Relaxed structures: amorphous Sr0.5Ta0.5O1.5N0.17 on 4H-SiC

The learned potential PET-MAD made the insulator by melting and quenching. DFT then relaxed each cell, the stacks only partly.

A periodic stack with two interfaces, and hydrogen caps where the channel is cut (C120H24N7O61Si120Sr17Ta17), relaxed in r2SCAN:
366
Lattice="9.2284 5.328 0 -9.2284 5.328 0 0 0 47.6416" pbc="T T T"
Si -1.55 2.626 0.018
Si -0.005 5.321 0.006
Si 3.025 5.341 0.049
Si 6.188 5.354 0.047
Si -1.508 8.001 0.016
Si 1.539 7.971 0.041
Si 9.219 5.326 0.071
C -4.627 4.429 0.536
C -3.073 7.099 0.54
C 0.001 1.767 0.645
C 3.097 1.801 0.62
C -1.548 4.431 0.559
C 1.516 4.417 0.623
C 4.605 4.475 0.583
C 0.006 7.087 0.645
C 1.536 9.758 0.613
C -3.075 1.78 0.676
C 3.055 7.098 0.659
C -1.532 9.76 0.67
Si -3.077 1.778 2.529
Si 0 1.774 2.524
Si 3.085 1.782 2.501
Si -4.613 4.44 2.469
Si -1.543 4.44 2.488
Si 1.533 4.433 2.517
Si 4.611 4.446 2.498
Si -3.079 7.098 2.47
Si 0.002 7.098 2.525
Si 3.073 7.103 2.529
Si -1.537 9.767 2.536
Si 1.539 9.763 2.517
C -1.538 0.888 3.142
C 1.538 0.888 3.142
C -6.152 3.552 3.142
C -3.076 3.552 3.142
C 0 3.552 3.142
C 3.076 3.552 3.142
C 6.152 3.552 3.142
C -4.614 6.216 3.142
C -1.538 6.216 3.142
C 1.538 6.216 3.142
C 4.614 6.216 3.142
C 0 8.88 3.142
Si -1.538 0.888 5.036
Si 1.538 0.888 5.036
Si -6.152 3.552 5.036
Si -3.076 3.552 5.036
Si 0 3.552 5.036
Si 3.076 3.552 5.036
Si 6.152 3.552 5.036
Si -4.614 6.216 5.036
Si -1.538 6.216 5.036
Si 1.538 6.216 5.036
Si 4.614 6.216 5.036
Si 0 8.88 5.036
C -3.076 1.776 5.666
C 0 1.776 5.666
C 3.076 1.776 5.666
C -7.69 4.44 5.666
C -4.614 4.44 5.666
C -1.538 4.44 5.666
C 1.538 4.44 5.666
C 4.614 4.44 5.666
C 7.69 4.44 5.666
C -3.076 7.104 5.666
C 0 7.104 5.666
C 3.076 7.104 5.666
Si -3.076 1.776 7.554
Si 0 1.776 7.554
Si 3.076 1.776 7.554
Si -7.69 4.44 7.554
Si -4.614 4.44 7.554
Si -1.538 4.44 7.554
Si 1.538 4.44 7.554
Si 4.614 4.44 7.554
Si 7.69 4.44 7.554
Si -3.076 7.104 7.554
Si 0 7.104 7.554
Si 3.076 7.104 7.554
C 0 0 8.178
C -4.614 2.664 8.178
C -1.538 2.664 8.178
C 1.538 2.664 8.178
C 4.614 2.664 8.178
C -6.152 5.328 8.178
C -3.076 5.328 8.178
C 0 5.328 8.178
C 3.076 5.328 8.178
C 6.152 5.328 8.178
C -1.538 7.992 8.178
C 1.538 7.992 8.178
Si 0 0 10.071
Si -4.614 2.664 10.071
Si -1.538 2.664 10.071
Si 1.538 2.664 10.071
Si 4.614 2.664 10.071
Si -6.152 5.328 10.071
Si -3.076 5.328 10.071
Si 0 5.328 10.071
Si 3.076 5.328 10.071
Si 6.152 5.328 10.071
Si -1.538 7.992 10.071
Si 1.538 7.992 10.071
C -3.076 1.776 10.702
C 0 1.776 10.702
C 3.076 1.776 10.702
C -7.69 4.44 10.702
C -4.614 4.44 10.702
C -1.538 4.44 10.702
C 1.538 4.44 10.702
C 4.614 4.44 10.702
C 7.69 4.44 10.702
C -3.076 7.104 10.702
C 0 7.104 10.702
C 3.076 7.104 10.702
H -3.076 1.776 11.772
H 0 1.776 11.772
H 3.076 1.776 11.772
H -7.69 4.44 11.772
H -4.614 4.44 11.772
H -1.538 4.44 11.772
H 1.538 4.44 11.772
H 4.614 4.44 11.772
H 7.69 4.44 11.772
H -3.076 7.104 11.772
H 0 7.104 11.772
H 3.076 7.104 11.772
H -3.076 1.776 15.632
H 0 1.776 15.632
H 3.076 1.776 15.632
H -7.69 4.44 15.632
H -4.614 4.44 15.632
H -1.538 4.44 15.632
H 1.538 4.44 15.632
H 4.614 4.44 15.632
H 7.69 4.44 15.632
H -3.076 7.104 15.632
H 0 7.104 15.632
H 3.076 7.104 15.632
C -3.076 1.776 16.702
C 0 1.776 16.702
C 3.076 1.776 16.702
C -7.69 4.44 16.702
C -4.614 4.44 16.702
C -1.538 4.44 16.702
C 1.538 4.44 16.702
C 4.614 4.44 16.702
C 7.69 4.44 16.702
C -3.076 7.104 16.702
C 0 7.104 16.702
C 3.076 7.104 16.702
Si 0 0 17.333
Si -4.614 2.664 17.333
Si -1.538 2.664 17.333
Si 1.538 2.664 17.333
Si 4.614 2.664 17.333
Si -6.152 5.328 17.333
Si -3.076 5.328 17.333
Si 0 5.328 17.333
Si 3.076 5.328 17.333
Si 6.152 5.328 17.333
Si -1.538 7.992 17.333
Si 1.538 7.992 17.333
C 0 0 19.227
C -4.614 2.664 19.227
C -1.538 2.664 19.227
C 1.538 2.664 19.227
C 4.614 2.664 19.227
C -6.152 5.328 19.227
C -3.076 5.328 19.227
C 0 5.328 19.227
C 3.076 5.328 19.227
C 6.152 5.328 19.227
C -1.538 7.992 19.227
C 1.538 7.992 19.227
Si -3.076 1.776 19.85
Si 0 1.776 19.85
Si 3.076 1.776 19.85
Si -7.69 4.44 19.85
Si -4.614 4.44 19.85
Si -1.538 4.44 19.85
Si 1.538 4.44 19.85
Si 4.614 4.44 19.85
Si 7.69 4.44 19.85
Si -3.076 7.104 19.85
Si 0 7.104 19.85
Si 3.076 7.104 19.85
C -3.076 1.776 21.738
C 0 1.776 21.738
C 3.076 1.776 21.738
C -7.69 4.44 21.738
C -4.614 4.44 21.738
C -1.538 4.44 21.738
C 1.538 4.44 21.738
C 4.614 4.44 21.738
C 7.69 4.44 21.738
C -3.076 7.104 21.738
C 0 7.104 21.738
C 3.076 7.104 21.738
Si -1.538 0.888 22.369
Si 1.538 0.888 22.369
Si -6.152 3.552 22.369
Si -3.076 3.552 22.369
Si 0 3.552 22.369
Si 3.076 3.552 22.369
Si 6.152 3.552 22.369
Si -4.614 6.216 22.369
Si -1.538 6.216 22.369
Si 1.538 6.216 22.369
Si 4.614 6.216 22.369
Si 0 8.88 22.369
C -1.538 0.888 24.262
C 1.538 0.888 24.262
C -6.152 3.552 24.262
C -3.076 3.552 24.262
C 0 3.552 24.262
C 3.076 3.552 24.262
C 6.152 3.552 24.262
C -4.614 6.216 24.262
C -1.538 6.216 24.262
C 1.538 6.216 24.262
C 4.614 6.216 24.262
C 0 8.88 24.262
Si 0 1.778 24.894
Si 3.073 1.778 24.888
Si -7.69 4.443 24.877
Si -4.617 4.437 24.883
Si -1.537 4.438 24.88
Si 1.54 4.444 24.901
Si 4.612 4.437 24.918
Si -3.073 7.103 24.875
Si 0.001 7.099 24.881
Si 3.081 7.108 24.901
Si 6.153 7.092 24.912
Si -1.536 9.768 24.919
C -7.691 4.454 26.743
C 0.002 1.788 26.79
C 3.075 1.775 26.774
C -4.612 4.437 26.782
C -1.535 4.433 26.778
C 4.603 4.423 26.825
C 1.54 4.457 26.8
C -3.063 7.098 26.76
C 0 7.091 26.757
C 3.087 7.13 26.787
C 6.159 7.077 26.823
C -1.527 9.765 26.85
Si -3.071 5.324 27.341
Si -4.599 2.659 27.407
Si -1.537 2.655 27.397
Si 1.551 2.683 27.424
Si -9.198 5.34 27.398
Si -6.167 5.319 27.373
Si 0.001 5.335 27.383
Si -4.605 7.96 27.379
Si -1.518 7.971 27.387
Si 1.523 8.016 27.398
Si 6.131 5.285 27.537
Si 3.074 5.368 27.455
O -3.083 5.311 29.035
O -4.531 7.714 29.033
O -1.512 7.78 29.04
O 1.397 8.116 28.969
O 0.183 0.139 29.052
O -4.436 2.736 29.078
N 1.512 2.727 29.148
O -1.556 2.757 29.083
O 6.083 5.18 29.142
O -0.123 5.304 29.081
N -6.139 5.411 29.117
O 3.049 5.493 29.056
Ta -4.697 6.113 30.194
Ta -3.068 3.287 30.333
Ta 0.353 3.627 30.387
Ta -7.696 6.069 30.351
Ta -1.373 6.444 30.38
Sr 2.368 7.131 30.619
Sr 3.853 4.012 30.65
Sr 7.641 5.357 30.863
O -1.507 4.487 31.088
O 0.198 1.93 31.301
O -4.277 4.493 31.293
O -6.023 6.851 31.307
O -3.011 6.876 31.279
O 1.527 4.588 31.366
O -3.012 1.956 31.513
O -8.014 4.684 31.502
O -0.148 7.11 31.532
O 4.409 4.696 33.014
O 7.51 4.427 33.222
Sr 0.537 8.62 33.411
Sr -3.257 5.431 33.496
Ta 5.836 4.018 33.966
O -3.682 7.584 34.466
O 2.686 8.125 34.828
O -7.916 5.205 35.022
O 0.841 5.885 35.056
O -4.865 5.01 35.23
Sr 3.273 5.845 35.198
O 5.745 5.015 35.512
O -0.728 8.278 35.577
Ta -6.5 4.373 35.815
Sr 8.247 5.417 35.763
O -1.943 5.64 36.004
Ta -0.379 6.584 36.194
Sr -3.91 6.804 36.807
O -6.092 5.751 37.461
O 2.222 8.728 37.601
O 3.135 5.857 37.758
O 8.542 5.047 38
O 0.303 6.575 38.02
Ta 2.106 6.905 38.761
O -2.492 7.933 38.85
Ta -6.172 4.678 39.011
Ta -1.405 9.391 39.354
O -4.405 5.228 39.597
O 3.325 8.177 39.728
O -7.175 5.494 40.287
Sr -0.945 6.282 40.34
O -0.022 8.522 40.268
O 7.087 5.329 40.487
N 1.719 6.06 40.504
O -2.065 3.346 40.889
O 1.632 3.197 41.145
Ta -3.534 4.447 41.212
Sr -0.181 1.505 41.335
Sr -5.42 7.317 41.336
Sr 5.226 6.51 41.442
Ta 2.127 4.789 41.917
Sr 1.869 8.455 41.928
O 3.975 4.41 42.01
O -4.829 3.55 42.185
N -2.951 5.902 42.178
O 0.917 4.784 43.438
O 2.808 6.453 43.406
O -6.155 7.062 43.517
O 6.23 6.977 43.57
O 0.183 7.348 43.746
N -0.049 1.746 43.794
N 7.704 4.481 43.797
N -7.752 4.623 43.834
Sr -1.242 4.106 44.339
Sr -2.96 7.288 44.49
Ta -1.638 0.955 44.633
Ta 1.69 1.156 44.593
Sr -5.04 4.057 44.602
Sr 4.596 5.025 44.611
Ta -0.033 9.072 44.682
Ta 1.452 6.224 44.788
O -3.06 5.262 45.842
O 4.678 2.89 45.932
O -1.553 2.484 46.027
O 1.523 2.542 46.009
O 9.213 5.321 46.031
O 0.075 5.388 45.964
O 2.756 5.438 46.025
O -6.329 5.493 46.005
O 4.553 7.683 46.029
O 1.479 7.86 45.981
O -1.302 8.085 46.038
O 6.386 5.418 46.071
Si 4.621 2.708 47.541
Si -3.086 5.309 47.501
Si 1.54 2.638 47.635
Si -6.173 5.369 47.629
Si 4.607 7.924 47.608

A periodic stack with two interfaces, and hydrogen caps where the channel is cut (C120H24N7O61Si120Sr17Ta17), relaxed in r2SCAN:
366
Lattice="9.2284 5.328 0 -9.2284 5.328 0 0 0 46.8871" pbc="T T T"
Si 0.002 0.021 0.012
Si 3.071 5.337 0.013
Si 6.155 5.307 0.047
Si -3.055 5.395 0.047
Si -1.512 7.989 0.039
Si 4.54 7.904 0.166
C -0.058 1.817 0.523
C 1.56 4.394 0.574
C -7.678 4.466 0.589
C -1.559 4.458 0.648
C 4.609 4.457 0.641
C -6.122 7.066 0.554
C -0.003 7.055 0.589
C -3.092 7.159 0.605
C -1.524 9.769 0.646
C -4.571 4.4 0.656
C 3.01 7.074 0.701
C 6.123 7.061 0.659
Si -0.013 1.79 2.467
Si -7.686 4.449 2.49
Si -4.604 4.435 2.53
Si -1.539 4.441 2.513
Si 1.544 4.431 2.482
Si 4.611 4.441 2.522
Si -6.146 7.095 2.472
Si -3.08 7.114 2.51
Si 0.001 7.089 2.487
Si 3.058 7.093 2.547
Si 6.154 7.094 2.533
Si -1.534 9.769 2.526
C -1.538 0.888 3.142
C 1.538 0.888 3.142
C -6.152 3.552 3.142
C -3.076 3.552 3.142
C 0 3.552 3.142
C 3.076 3.552 3.142
C 6.152 3.552 3.142
C -4.614 6.216 3.142
C -1.538 6.216 3.142
C 1.538 6.216 3.142
C 4.614 6.216 3.142
C 0 8.88 3.142
Si -1.538 0.888 5.036
Si 1.538 0.888 5.036
Si -6.152 3.552 5.036
Si -3.076 3.552 5.036
Si 0 3.552 5.036
Si 3.076 3.552 5.036
Si 6.152 3.552 5.036
Si -4.614 6.216 5.036
Si -1.538 6.216 5.036
Si 1.538 6.216 5.036
Si 4.614 6.216 5.036
Si 0 8.88 5.036
C -3.076 1.776 5.666
C 0 1.776 5.666
C 3.076 1.776 5.666
C -7.69 4.44 5.666
C -4.614 4.44 5.666
C -1.538 4.44 5.666
C 1.538 4.44 5.666
C 4.614 4.44 5.666
C 7.69 4.44 5.666
C -3.076 7.104 5.666
C 0 7.104 5.666
C 3.076 7.104 5.666
Si -3.076 1.776 7.554
Si 0 1.776 7.554
Si 3.076 1.776 7.554
Si -7.69 4.44 7.554
Si -4.614 4.44 7.554
Si -1.538 4.44 7.554
Si 1.538 4.44 7.554
Si 4.614 4.44 7.554
Si 7.69 4.44 7.554
Si -3.076 7.104 7.554
Si 0 7.104 7.554
Si 3.076 7.104 7.554
C 0 0 8.178
C -4.614 2.664 8.178
C -1.538 2.664 8.178
C 1.538 2.664 8.178
C 4.614 2.664 8.178
C -6.152 5.328 8.178
C -3.076 5.328 8.178
C 0 5.328 8.178
C 3.076 5.328 8.178
C 6.152 5.328 8.178
C -1.538 7.992 8.178
C 1.538 7.992 8.178
Si 0 0 10.071
Si -4.614 2.664 10.071
Si -1.538 2.664 10.071
Si 1.538 2.664 10.071
Si 4.614 2.664 10.071
Si -6.152 5.328 10.071
Si -3.076 5.328 10.071
Si 0 5.328 10.071
Si 3.076 5.328 10.071
Si 6.152 5.328 10.071
Si -1.538 7.992 10.071
Si 1.538 7.992 10.071
C -3.076 1.776 10.702
C 0 1.776 10.702
C 3.076 1.776 10.702
C -7.69 4.44 10.702
C -4.614 4.44 10.702
C -1.538 4.44 10.702
C 1.538 4.44 10.702
C 4.614 4.44 10.702
C 7.69 4.44 10.702
C -3.076 7.104 10.702
C 0 7.104 10.702
C 3.076 7.104 10.702
H -3.076 1.776 11.772
H 0 1.776 11.772
H 3.076 1.776 11.772
H -7.69 4.44 11.772
H -4.614 4.44 11.772
H -1.538 4.44 11.772
H 1.538 4.44 11.772
H 4.614 4.44 11.772
H 7.69 4.44 11.772
H -3.076 7.104 11.772
H 0 7.104 11.772
H 3.076 7.104 11.772
H -3.076 1.776 15.632
H 0 1.776 15.632
H 3.076 1.776 15.632
H -7.69 4.44 15.632
H -4.614 4.44 15.632
H -1.538 4.44 15.632
H 1.538 4.44 15.632
H 4.614 4.44 15.632
H 7.69 4.44 15.632
H -3.076 7.104 15.632
H 0 7.104 15.632
H 3.076 7.104 15.632
C -3.076 1.776 16.702
C 0 1.776 16.702
C 3.076 1.776 16.702
C -7.69 4.44 16.702
C -4.614 4.44 16.702
C -1.538 4.44 16.702
C 1.538 4.44 16.702
C 4.614 4.44 16.702
C 7.69 4.44 16.702
C -3.076 7.104 16.702
C 0 7.104 16.702
C 3.076 7.104 16.702
Si 0 0 17.333
Si -4.614 2.664 17.333
Si -1.538 2.664 17.333
Si 1.538 2.664 17.333
Si 4.614 2.664 17.333
Si -6.152 5.328 17.333
Si -3.076 5.328 17.333
Si 0 5.328 17.333
Si 3.076 5.328 17.333
Si 6.152 5.328 17.333
Si -1.538 7.992 17.333
Si 1.538 7.992 17.333
C 0 0 19.227
C -4.614 2.664 19.227
C -1.538 2.664 19.227
C 1.538 2.664 19.227
C 4.614 2.664 19.227
C -6.152 5.328 19.227
C -3.076 5.328 19.227
C 0 5.328 19.227
C 3.076 5.328 19.227
C 6.152 5.328 19.227
C -1.538 7.992 19.227
C 1.538 7.992 19.227
Si -3.076 1.776 19.85
Si 0 1.776 19.85
Si 3.076 1.776 19.85
Si -7.69 4.44 19.85
Si -4.614 4.44 19.85
Si -1.538 4.44 19.85
Si 1.538 4.44 19.85
Si 4.614 4.44 19.85
Si 7.69 4.44 19.85
Si -3.076 7.104 19.85
Si 0 7.104 19.85
Si 3.076 7.104 19.85
C -3.076 1.776 21.738
C 0 1.776 21.738
C 3.076 1.776 21.738
C -7.69 4.44 21.738
C -4.614 4.44 21.738
C -1.538 4.44 21.738
C 1.538 4.44 21.738
C 4.614 4.44 21.738
C 7.69 4.44 21.738
C -3.076 7.104 21.738
C 0 7.104 21.738
C 3.076 7.104 21.738
Si -1.538 0.888 22.369
Si 1.538 0.888 22.369
Si -6.152 3.552 22.369
Si -3.076 3.552 22.369
Si 0 3.552 22.369
Si 3.076 3.552 22.369
Si 6.152 3.552 22.369
Si -4.614 6.216 22.369
Si -1.538 6.216 22.369
Si 1.538 6.216 22.369
Si 4.614 6.216 22.369
Si 0 8.88 22.369
C -1.538 0.888 24.262
C 1.538 0.888 24.262
C -6.152 3.552 24.262
C -3.076 3.552 24.262
C 0 3.552 24.262
C 3.076 3.552 24.262
C 6.152 3.552 24.262
C -4.614 6.216 24.262
C -1.538 6.216 24.262
C 1.538 6.216 24.262
C 4.614 6.216 24.262
C 0 8.88 24.262
Si -1.55 4.434 24.846
Si 1.542 4.438 24.828
Si 0.001 1.76 24.881
Si 3.077 1.777 24.892
Si -4.62 4.443 24.906
Si 4.626 4.435 24.891
Si 7.685 4.444 24.936
Si -3.083 7.112 24.926
Si -0.003 7.119 24.856
Si 3.097 7.119 24.913
Si 6.153 7.096 24.912
Si 1.544 9.758 24.927
C 0.014 1.754 26.739
C -3.062 1.776 26.808
C 3.069 1.804 26.777
C -1.558 4.426 26.771
C 4.626 4.427 26.764
C -4.614 4.463 26.799
C 1.535 4.455 26.75
C 7.687 4.452 26.842
C -3.076 7.116 26.839
C -0.008 7.127 26.775
C 3.128 7.127 26.811
C 1.553 9.729 26.827
Si -0.024 5.344 26.983
Si 1.496 2.661 27.342
Si 3.113 5.344 27.331
Si -1.487 2.616 27.4
Si -3.091 5.348 27.433
Si -6.164 5.355 27.395
Si -4.546 2.709 27.494
Si 4.611 2.679 27.487
Si -9.198 5.315 27.497
Si 6.13 5.33 27.452
Si 1.56 7.933 27.494
Si -1.539 8.016 27.518
O 3.078 5.22 28.933
O 1.448 2.764 28.995
O -6.162 5.562 29.04
N -1.409 2.649 29.093
O -4.33 2.906 29.137
O -3.023 5.246 29.075
O 5.902 5.324 29.105
O -9.092 5.372 29.073
O 1.533 7.627 29.076
O -1.465 7.967 29.114
N 4.515 2.718 29.249
Ta 2.876 1.989 30.027
Ta -2.562 3.543 30.152
Sr 1.158 5.486 30.345
Ta 4.445 4.77 30.385
Sr 2.855 8.895 30.58
Sr -2.738 7.064 30.737
Sr 7.935 5.451 30.838
O 2.885 3.719 31.11
O -1.405 4.794 31.185
O 3.707 6.235 31.311
O 5.676 4.051 31.617
O -2.702 2.381 31.662
N -6.389 6.439 31.728
O 0.828 9.445 31.94
Ta -7.658 5.52 32.865
O 0.005 1.209 33.077
O -5.707 3.964 33.073
Sr -1.109 3.479 33.276
Sr 4.801 7.157 33.276
Sr 3.781 3.277 33.493
O 1.24 3.835 34.332
O -4.368 6.636 34.466
O -3.364 3.773 34.569
Ta -4.959 4.895 34.617
O 5.02 5.15 34.645
O -7.051 5.483 34.683
O -0.076 8.252 35.922
Sr 0.08 0.152 35.959
Ta 1.497 3.954 36.15
O 3.387 3.931 36.34
O -5.179 4.636 36.46
Ta 4.968 5.341 36.51
O 0.862 5.588 36.709
O 6.913 5.571 36.743
O -1.893 5.812 36.707
O 4.38 7.031 36.845
O 0.549 2.58 36.959
Sr -3.054 3.638 37.149
Ta -0.542 7.021 37.157
Sr -4.102 7.052 37.285
Sr 2.758 8.495 38.137
O 5.239 4.366 38.185
O -1.845 8.097 38.163
O -0.049 10.21 38.292
Ta 7.331 4.713 38.578
O 0.657 7.221 38.756
O -5.966 7.208 38.887
O -3.988 5.172 39.011
O -1.801 1.192 39.382
Sr 0.682 1.945 39.622
O 3.016 6.681 39.898
Ta -5.347 6.074 40.247
O 1.151 4.586 40.269
Sr 3.83 4.225 40.385
Ta 1.065 6.397 40.434
O -3.803 2.358 40.497
N -6.011 4.129 40.519
N 6.774 4.387 40.549
Sr -2.512 4.622 40.886
O -0.826 6.649 41.112
N -3.821 6.951 41.229
Ta 6.749 6.471 41.274
O -6.8 6.658 41.334
Ta 3.714 7.944 41.418
O -1.266 2.617 41.455
Ta -2.29 8.112 41.598
O 1.943 7.134 42.024
O 4.982 6.02 42.434
O -4.29 3.687 42.745
O 3.301 3.868 42.798
O -0.72 8.664 42.766
O 7.669 5.889 42.897
O 6.082 3.606 43.151
Sr -5.927 6.819 43.672
Sr -0.249 2.703 43.824
Ta 4.455 4.656 43.945
Sr 0.42 6.793 43.898
Ta -1.453 9.742 44.163
Ta -3.86 3.818 44.61
O 1.631 2.412 45.17
N -2.25 2.951 45.152
O 4.546 3.004 45.183
O -5.715 5.031 45.215
O -0.032 4.957 45.223
O 6.188 5.19 45.231
O 9.059 5.336 45.222
O 3.256 5.381 45.226
O -3.154 5.497 45.276
O -1.46 8.127 45.275
O 1.569 8.054 45.276
O 4.367 7.806 45.419
Si 1.561 2.609 46.776
Si -1.695 2.73 46.813
Si 4.597 2.722 46.83
Si -0.004 5.23 46.818
Si -6.074 5.254 46.808
Si 1.527 8.001 46.852
